Relaxed structures from a DFT study of the reaction Cl* + H* → HCl(g) (recombinative desorption) at neighbouring atoms of two dimers in one row (Ge-Cl and Ge-H) on otherwise H-covered Ge0.875Sn0.125(001)-2×1, strained to the lattice of Ge (−1.9%)

They can include metastable forms and reference structures, such as a clean host or a free molecule. Learned potentials proposed many of the starting structures, and made any amorphous part.

A slab (ClGe98H47Sn14), relaxed in r2SCAN+rVV10 with the first 64 atoms held:
160
Lattice="16.001 0 0 0 16.001 0 0 0 25" pbc="T T F"
H 14.001 0.708 6
H 14.001 3.292 6
H 14.001 4.708 6
H 14.001 7.292 6
H 2 0.843 6.119
H 6 0.843 6.119
H 10.001 0.843 6.119
H 2 3.157 6.119
H 6 3.157 6.119
H 10.001 3.157 6.119
H 2 4.844 6.119
H 6 4.844 6.119
H 10.001 4.844 6.119
H 2 7.157 6.119
H 6 7.157 6.119
H 10.001 7.157 6.119
H 2 8.844 6.119
H 6 8.844 6.119
H 10.001 8.844 6.119
H 14.001 8.844 6.119
H 2 11.157 6.119
H 6 11.157 6.119
H 10.001 11.157 6.119
H 14.001 11.157 6.119
H 2 12.844 6.119
H 6 12.844 6.119
H 10.001 12.844 6.119
H 14.001 12.844 6.119
H 2 15.158 6.119
H 6 15.158 6.119
H 10.001 15.158 6.119
H 14.001 15.158 6.119
Ge 2 2 7.136
Ge 6 2 7.136
Ge 10.001 2 7.136
Sn 14.001 2 7.136
Ge 2 6 7.136
Ge 6 6 7.136
Ge 10.001 6 7.136
Sn 14.001 6 7.136
Ge 2 10.001 7.136
Ge 6 10.001 7.136
Ge 10.001 10.001 7.136
Ge 14.001 10.001 7.136
Ge 2 14.001 7.136
Ge 6 14.001 7.136
Ge 10.001 14.001 7.136
Ge 14.001 14.001 7.136
Ge 0 2 8.596
Sn 4 2 8.596
Ge 8.001 2 8.596
Ge 12.001 2 8.596
Sn 0 6 8.596
Ge 4 6 8.596
Ge 8.001 6 8.596
Ge 12.001 6 8.596
Ge 0 10.001 8.596
Ge 4 10.001 8.596
Ge 8.001 10.001 8.596
Ge 12.001 10.001 8.596
Ge 0 14.001 8.596
Ge 4 14.001 8.596
Ge 8.001 14.001 8.596
Ge 12.001 14.001 8.596
Ge 8.003 0.003 10.033
Ge 12.024 0.001 10.031
Ge 7.876 4.008 9.989
Ge 12.074 3.993 9.992
Ge 4 7.996 10.011
Ge 11.967 8.006 9.989
Ge 4.024 12.007 9.995
Ge 8.004 12.005 10.002
Ge 12.042 11.997 10.025
Ge 15.993 12.002 10.013
Ge 15.941 15.998 10.017
Ge 15.995 3.897 10.113
Ge 3.981 4.096 10.107
Ge 0.083 8.106 10.076
Sn 7.978 7.99 10.203
Sn 4.042 15.903 10.279
Ge 2.048 8.03 11.449
Ge 2.012 12.007 11.387
Ge 10.022 11.984 11.386
Ge 10.016 15.976 11.389
Ge 13.994 3.856 11.515
Ge 1.979 4.001 11.469
Sn 9.981 4.035 11.487
Ge 14.027 12.047 11.519
Ge 6.018 12.088 11.465
Ge 1.825 15.982 11.536
Ge 13.989 15.994 11.535
Ge 5.956 4.014 11.555
Ge 5.838 7.927 11.637
Ge 10.146 8.03 11.582
Sn 13.999 8.104 11.586
Ge 6.177 15.987 11.714
Ge 10.015 13.978 12.748
Ge 1.933 2.008 12.848
Ge 1.953 6.016 12.824
Ge 2.03 10.035 12.821
Ge 1.948 13.959 12.841
Ge 10.005 1.881 12.879
Ge 10.129 10.06 12.876
Ge 5.931 2.035 13.038
Ge 10.07 6.104 13.036
Ge 14.011 14.011 12.984
Ge 13.967 1.944 13.054
Ge 5.872 5.953 13.083
Sn 6.004 10.06 13.132
Ge 14.048 10.185 13.13
Ge 6.065 13.96 13.094
Sn 13.999 5.866 13.178
Ge 3.855 2.042 14.337
Ge 3.898 13.921 14.338
Ge 11.916 14.017 14.279
Ge 11.887 1.941 14.409
Ge 0.057 2.028 14.397
Ge 3.808 6.007 14.389
Ge 0.15 10.038 14.38
Ge 8.186 13.923 14.369
Ge 0.056 13.973 14.379
Ge 0.198 5.986 14.509
Ge 3.8 10.029 14.507
Ge 8.266 10.073 14.455
Ge 12.001 10.143 14.452
Sn 8.032 1.941 14.596
Sn 8.002 6.041 14.642
Ge 11.88 5.908 14.65
Ge 3.266 4 15.648
Ge 0.787 3.966 15.726
Ge 0.739 8.04 15.689
Ge 3.221 7.995 15.695
Ge 0.702 12.02 15.694
Ge 3.186 12.03 15.714
Ge 8.874 12.039 15.71
Ge 11.348 12.12 15.681
Ge 11.321 15.927 15.655
Ge 0.581 15.994 15.656
Ge 11.293 3.869 15.805
Ge 8.833 15.786 15.788
Sn 3.248 15.981 15.805
Ge 8.758 8.196 15.896
Ge 8.83 3.964 15.996
Sn 11.429 8.096 15.996
H 15.919 15.98 17.044
H 3.877 3.968 17.058
H 3.782 7.955 17.123
H 0.172 8.086 17.118
H 0.132 11.984 17.122
H 3.747 12.104 17.143
H 8.297 12.074 17.131
H 11.939 12.208 17.097
H 11.936 15.841 17.062
H 11.935 3.782 17.199
H 0.261 3.96 17.17
H 8.372 15.587 17.241
H 3.866 15.987 17.41
H 8.372 3.94 17.46
H 12.057 8.208 17.592
Cl 7.835 8.528 17.858

A slab (Ge98H46Sn14), relaxed in r2SCAN+rVV10 with the first 64 atoms held:
158
Lattice="16.001 0 0 0 16.001 0 0 0 25" pbc="T T F"
H 14.001 0.708 6
H 14.001 3.292 6
H 14.001 4.708 6
H 14.001 7.292 6
H 2 0.843 6.119
H 6 0.843 6.119
H 10.001 0.843 6.119
H 2 3.157 6.119
H 6 3.157 6.119
H 10.001 3.157 6.119
H 2 4.844 6.119
H 6 4.844 6.119
H 10.001 4.844 6.119
H 2 7.157 6.119
H 6 7.157 6.119
H 10.001 7.157 6.119
H 2 8.844 6.119
H 6 8.844 6.119
H 10.001 8.844 6.119
H 14.001 8.844 6.119
H 2 11.157 6.119
H 6 11.157 6.119
H 10.001 11.157 6.119
H 14.001 11.157 6.119
H 2 12.844 6.119
H 6 12.844 6.119
H 10.001 12.844 6.119
H 14.001 12.844 6.119
H 2 15.158 6.119
H 6 15.158 6.119
H 10.001 15.158 6.119
H 14.001 15.158 6.119
Ge 2 2 7.136
Ge 6 2 7.136
Ge 10.001 2 7.136
Sn 14.001 2 7.136
Ge 2 6 7.136
Ge 6 6 7.136
Ge 10.001 6 7.136
Sn 14.001 6 7.136
Ge 2 10.001 7.136
Ge 6 10.001 7.136
Ge 10.001 10.001 7.136
Ge 14.001 10.001 7.136
Ge 2 14.001 7.136
Ge 6 14.001 7.136
Ge 10.001 14.001 7.136
Ge 14.001 14.001 7.136
Ge 0 2 8.596
Sn 4 2 8.596
Ge 8.001 2 8.596
Ge 12.001 2 8.596
Sn 0 6 8.596
Ge 4 6 8.596
Ge 8.001 6 8.596
Ge 12.001 6 8.596
Ge 0 10.001 8.596
Ge 4 10.001 8.596
Ge 8.001 10.001 8.596
Ge 12.001 10.001 8.596
Ge 0 14.001 8.596
Ge 4 14.001 8.596
Ge 8.001 14.001 8.596
Ge 12.001 14.001 8.596
Ge 8.006 0.003 10.036
Ge 12.023 -0.001 10.036
Ge 7.868 4.009 9.988
Ge 12.063 4.002 10.001
Ge 4 7.996 10.009
Ge 11.971 8.006 9.99
Ge 4.029 12.009 9.992
Ge 8.003 12.005 10.003
Ge 12.049 11.996 10.023
Ge 15.998 12.003 10.01
Ge 15.943 15.997 10.017
Ge 15.991 3.894 10.108
Ge 3.968 4.093 10.101
Ge 0.083 8.106 10.075
Sn 7.982 7.989 10.204
Sn 4.055 15.9 10.283
Ge 2.049 8.031 11.447
Ge 2.017 12.009 11.382
Ge 10.027 12.016 11.376
Ge 10.015 15.973 11.397
Ge 13.994 3.842 11.509
Ge 1.972 3.995 11.47
Ge 5.942 3.988 11.54
Sn 9.957 4.053 11.51
Ge 6.016 12.097 11.466
Ge 14.038 12.053 11.513
Ge 1.832 15.977 11.531
Ge 13.992 15.984 11.535
Ge 5.841 7.935 11.633
Ge 10.149 8.066 11.591
Sn 14.002 8.11 11.591
Ge 6.188 15.962 11.728
Ge 1.936 2.001 12.846
Ge 1.948 6.014 12.817
Ge 2.038 10.037 12.815
Ge 1.956 13.957 12.842
Ge 10 13.98 12.772
Ge 10.005 1.885 12.882
Ge 10.162 10.101 12.88
Ge 5.934 2.021 13.038
Ge 5.84 5.937 13.041
Ge 14.002 14.006 12.991
Ge 13.971 1.933 13.051
Ge 10.087 6.158 13.076
Sn 6.027 10.064 13.125
Ge 14.059 10.197 13.125
Ge 6.116 13.943 13.128
Sn 14.015 5.854 13.158
Ge 3.858 2.032 14.335
Ge 3.917 13.915 14.326
Ge 11.909 13.978 14.288
Ge 11.894 1.914 14.405
Ge 0.06 2.019 14.396
Ge 3.802 5.999 14.382
Ge 0.159 10.043 14.374
Ge 8.222 13.739 14.441
Ge 0.058 13.968 14.373
Ge 0.201 5.983 14.509
Ge 3.814 10.034 14.493
Ge 8.271 10.237 14.469
Ge 12.026 10.233 14.462
Sn 8.033 1.862 14.598
Sn 7.923 5.915 14.655
Ge 11.921 5.884 14.662
Ge 8.88 8.153 15.447
Ge 3.266 3.99 15.642
Ge 11.318 15.9 15.646
Ge 0.787 3.96 15.722
Ge 0.743 8.042 15.679
Ge 3.226 7.999 15.675
Ge 0.712 12.021 15.693
Ge 3.195 12.031 15.707
Ge 11.243 12.137 15.74
Ge 0.586 15.985 15.654
Ge 11.323 3.844 15.805
Ge 8.832 15.695 15.773
Sn 3.254 15.967 15.801
Sn 11.511 8.118 15.927
Ge 8.861 3.879 16
Ge 8.719 12.014 16.172
H 15.924 15.975 17.042
H 3.879 3.97 17.053
H 3.785 7.948 17.107
H 0.188 8.087 17.113
H 0.142 11.979 17.121
H 3.758 12.097 17.136
H 12.053 12.221 17.052
H 11.942 15.844 17.052
H 11.947 3.769 17.208
H 0.264 3.958 17.168
H 8.394 15.593 17.245
H 3.865 15.988 17.408
H 8.388 3.932 17.46
H 11.874 8.224 17.604

A slab (Ge98H48Sn14), relaxed in r2SCAN+rVV10 with the first 64 atoms held:
160
Lattice="16.001 0 0 0 16.001 0 0 0 25" pbc="T T F"
H 14.001 0.708 6
H 14.001 3.292 6
H 14.001 4.708 6
H 14.001 7.292 6
H 2 0.843 6.119
H 6 0.843 6.119
H 10.001 0.843 6.119
H 2 3.157 6.119
H 6 3.157 6.119
H 10.001 3.157 6.119
H 2 4.844 6.119
H 6 4.844 6.119
H 10.001 4.844 6.119
H 2 7.157 6.119
H 6 7.157 6.119
H 10.001 7.157 6.119
H 2 8.844 6.119
H 6 8.844 6.119
H 10.001 8.844 6.119
H 14.001 8.844 6.119
H 2 11.157 6.119
H 6 11.157 6.119
H 10.001 11.157 6.119
H 14.001 11.157 6.119
H 2 12.844 6.119
H 6 12.844 6.119
H 10.001 12.844 6.119
H 14.001 12.844 6.119
H 2 15.158 6.119
H 6 15.158 6.119
H 10.001 15.158 6.119
H 14.001 15.158 6.119
Ge 2 2 7.136
Ge 6 2 7.136
Ge 10.001 2 7.136
Sn 14.001 2 7.136
Ge 2 6 7.136
Ge 6 6 7.136
Ge 10.001 6 7.136
Sn 14.001 6 7.136
Ge 2 10.001 7.136
Ge 6 10.001 7.136
Ge 10.001 10.001 7.136
Ge 14.001 10.001 7.136
Ge 2 14.001 7.136
Ge 6 14.001 7.136
Ge 10.001 14.001 7.136
Ge 14.001 14.001 7.136
Ge 0 2 8.596
Sn 4 2 8.596
Ge 8.001 2 8.596
Ge 12.001 2 8.596
Sn 0 6 8.596
Ge 4 6 8.596
Ge 8.001 6 8.596
Ge 12.001 6 8.596
Ge 0 10.001 8.596
Ge 4 10.001 8.596
Ge 8.001 10.001 8.596
Ge 12.001 10.001 8.596
Ge 0 14.001 8.596
Ge 4 14.001 8.596
Ge 8.001 14.001 8.596
Ge 12.001 14.001 8.596
Ge 8.003 0.003 10.032
Ge 12.024 0.001 10.031
Ge 7.875 4.007 9.989
Ge 12.076 3.993 9.99
Ge 4.001 7.996 10.011
Ge 11.965 8.007 9.987
Ge 4.024 12.007 9.995
Ge 8.004 12.005 10.001
Ge 12.039 11.996 10.027
Ge 15.991 12.002 10.013
Ge 15.941 15.998 10.016
Ge 15.995 3.897 10.113
Ge 3.985 4.097 10.109
Ge 0.084 8.106 10.075
Sn 7.978 7.99 10.203
Sn 4.041 15.903 10.279
Ge 2.049 8.03 11.448
Ge 2.011 12.007 11.386
Ge 10.018 11.98 11.388
Ge 10.016 15.974 11.388
Ge 13.994 3.858 11.516
Ge 1.98 4.002 11.468
Sn 9.983 4.029 11.481
Ge 14.025 12.045 11.521
Ge 6.02 12.086 11.466
Ge 1.825 15.983 11.536
Ge 13.989 15.995 11.534
Ge 5.959 4.02 11.56
Ge 5.838 7.928 11.639
Ge 10.147 8.028 11.582
Sn 13.999 8.104 11.582
Ge 6.176 15.988 11.713
Ge 10.014 13.977 12.747
Ge 1.934 2.009 12.848
Ge 1.955 6.016 12.823
Ge 2.028 10.035 12.819
Ge 1.947 13.959 12.84
Ge 10.005 1.879 12.878
Ge 10.123 10.056 12.879
Ge 5.932 2.037 13.037
Ge 10.073 6.095 13.025
Ge 14.01 14.012 12.983
Ge 13.967 1.944 13.053
Ge 5.886 5.96 13.093
Sn 6.013 10.06 13.136
Ge 14.042 10.181 13.13
Ge 6.065 13.962 13.092
Sn 13.996 5.87 13.178
Ge 3.856 2.043 14.335
Ge 3.897 13.923 14.336
Ge 11.915 14.018 14.277
Ge 11.887 1.942 14.407
Ge 0.056 2.028 14.396
Ge 3.813 6.007 14.386
Ge 0.146 10.037 14.379
Ge 8.185 13.929 14.368
Ge 0.054 13.974 14.378
Ge 0.197 5.986 14.507
Ge 3.801 10.031 14.502
Ge 8.272 10.051 14.471
Ge 11.994 10.135 14.452
Sn 8.033 1.947 14.595
Ge 11.874 5.913 14.646
Sn 8.025 6.078 14.645
Ge 3.265 4.001 15.646
Ge 0.786 3.967 15.724
Ge 0.735 8.039 15.687
Ge 3.217 7.997 15.687
Ge 0.7 12.02 15.692
Ge 3.184 12.03 15.71
Ge 8.874 12.038 15.699
Ge 11.348 12.118 15.675
Ge 11.32 15.928 15.652
Ge 0.581 15.994 15.654
Ge 11.291 3.872 15.798
Ge 8.832 15.791 15.787
Sn 3.248 15.982 15.803
Ge 8.828 3.979 15.984
Sn 11.386 8.094 15.991
Ge 8.728 8.207 15.958
H 15.92 15.98 17.044
H 3.875 3.967 17.057
H 3.777 7.958 17.119
H 0.174 8.085 17.118
H 0.133 11.985 17.122
H 3.744 12.104 17.14
H 8.305 12.072 17.126
H 11.936 12.207 17.092
H 11.934 15.841 17.061
H 11.934 3.785 17.193
H 0.261 3.962 17.169
H 8.371 15.589 17.24
H 8.087 8.42 17.339
H 3.862 15.987 17.41
H 8.376 3.944 17.452
H 12.061 8.197 17.572

A slab (Ge98H46Sn14), relaxed in r2SCAN+rVV10 with the first 64 atoms held:
158
Lattice="16.001 0 0 0 16.001 0 0 0 25" pbc="T T F"
H 14.001 0.708 6
H 14.001 3.292 6
H 14.001 4.708 6
H 14.001 7.292 6
H 2 0.843 6.119
H 6 0.843 6.119
H 10.001 0.843 6.119
H 2 3.157 6.119
H 6 3.157 6.119
H 10.001 3.157 6.119
H 2 4.844 6.119
H 6 4.844 6.119
H 10.001 4.844 6.119
H 2 7.157 6.119
H 6 7.157 6.119
H 10.001 7.157 6.119
H 2 8.844 6.119
H 6 8.844 6.119
H 10.001 8.844 6.119
H 14.001 8.844 6.119
H 2 11.157 6.119
H 6 11.157 6.119
H 10.001 11.157 6.119
H 14.001 11.157 6.119
H 2 12.844 6.119
H 6 12.844 6.119
H 10.001 12.844 6.119
H 14.001 12.844 6.119
H 2 15.158 6.119
H 6 15.158 6.119
H 10.001 15.158 6.119
H 14.001 15.158 6.119
Ge 2 2 7.136
Ge 6 2 7.136
Ge 10.001 2 7.136
Sn 14.001 2 7.136
Ge 2 6 7.136
Ge 6 6 7.136
Ge 10.001 6 7.136
Sn 14.001 6 7.136
Ge 2 10.001 7.136
Ge 6 10.001 7.136
Ge 10.001 10.001 7.136
Ge 14.001 10.001 7.136
Ge 2 14.001 7.136
Ge 6 14.001 7.136
Ge 10.001 14.001 7.136
Ge 14.001 14.001 7.136
Ge 0 2 8.596
Sn 4 2 8.596
Ge 8.001 2 8.596
Ge 12.001 2 8.596
Sn 0 6 8.596
Ge 4 6 8.596
Ge 8.001 6 8.596
Ge 12.001 6 8.596
Ge 0 10.001 8.596
Ge 4 10.001 8.596
Ge 8.001 10.001 8.596
Ge 12.001 10.001 8.596
Ge 0 14.001 8.596
Ge 4 14.001 8.596
Ge 8.001 14.001 8.596
Ge 12.001 14.001 8.596
Ge 8.001 0.004 10.026
Ge 12.035 0.001 10.025
Ge 15.946 -0.001 10.012
Ge 7.875 4.007 9.991
Ge 12.074 3.993 9.996
Ge 3.996 7.994 10.008
Ge 11.947 8.018 10.002
Ge 4.025 12.002 9.994
Ge 8.004 12.004 9.999
Ge 12.05 11.991 10.027
Ge 15.994 11.999 10.013
Ge 15.994 3.898 10.115
Ge 3.993 4.097 10.113
Ge 0.078 8.105 10.075
Sn 7.965 7.992 10.208
Sn 4.033 15.905 10.272
Ge 10.021 0.01 11.37
Ge 2.045 8.023 11.444
Ge 2.013 12.001 11.387
Ge 10.022 11.979 11.383
Ge 14 0.001 11.528
Ge 13.994 3.865 11.522
Ge 1.983 4.002 11.465
Sn 9.979 4.053 11.488
Ge 14.032 12.031 11.527
Ge 6.025 12.067 11.464
Ge 1.824 15.984 11.538
Ge 5.967 4.029 11.572
Ge 5.824 7.901 11.639
Ge 10.117 8.04 11.615
Sn 13.995 8.089 11.582
Ge 6.168 -0.001 11.696
Ge 10.059 13.996 12.703
Ge 1.937 2.011 12.847
Ge 1.961 6.012 12.824
Ge 2.03 10.027 12.815
Ge 1.954 13.957 12.836
Ge 10.007 1.895 12.879
Ge 10.13 10.101 12.948
Ge 5.938 2.034 13.037
Ge 6.039 13.965 13.049
Ge 14.042 14.014 12.964
Ge 13.971 1.946 13.052
Ge 5.936 5.955 13.127
Ge 10.064 6.103 13.051
Sn 6.02 10.033 13.133
Ge 14.049 10.16 13.136
Sn 13.98 5.87 13.199
Ge 3.861 2.044 14.333
Ge 3.9 13.922 14.335
Ge 8.169 13.94 14.288
Ge 11.955 14.033 14.252
Ge 0.061 2.029 14.397
Ge 11.891 1.954 14.406
Ge 3.83 6.003 14.376
Ge 0.155 10.025 14.38
Ge 0.069 13.97 14.378
Ge 0.199 5.983 14.503
Ge 3.805 10.016 14.494
Ge 12.031 10.041 14.502
Sn 8.037 1.935 14.6
Ge 8.2 9.745 14.591
Ge 11.864 5.944 14.674
Sn 8.057 6.195 14.717
Ge 8.988 11.905 15.241
Ge 3.271 4.004 15.643
Ge 11.433 12.099 15.615
Ge 11.347 15.925 15.639
Ge 0.792 3.967 15.724
Ge 0.746 8.03 15.69
Ge 3.226 7.985 15.686
Ge 0.711 12.011 15.687
Ge 3.196 12.019 15.699
Ge 0.587 15.994 15.653
Ge 11.277 3.881 15.793
Ge 8.862 15.755 15.771
Sn 3.255 15.984 15.801
Ge 8.81 3.996 15.964
Sn 11.22 8.068 16.07
Ge 8.505 8.173 16.47
H 15.928 15.973 17.043
H 3.881 3.963 17.054
H 3.791 7.957 17.115
H 0.183 8.081 17.12
H 0.15 11.982 17.118
H 3.757 12.097 17.129
H 11.767 12.251 17.107
H 11.948 15.816 17.051
H 11.921 3.771 17.186
H 0.267 3.959 17.169
H 8.388 15.508 17.212
H 8.39 3.912 17.442
H 3.87 15.978 17.407
H 12.145 8.183 17.528
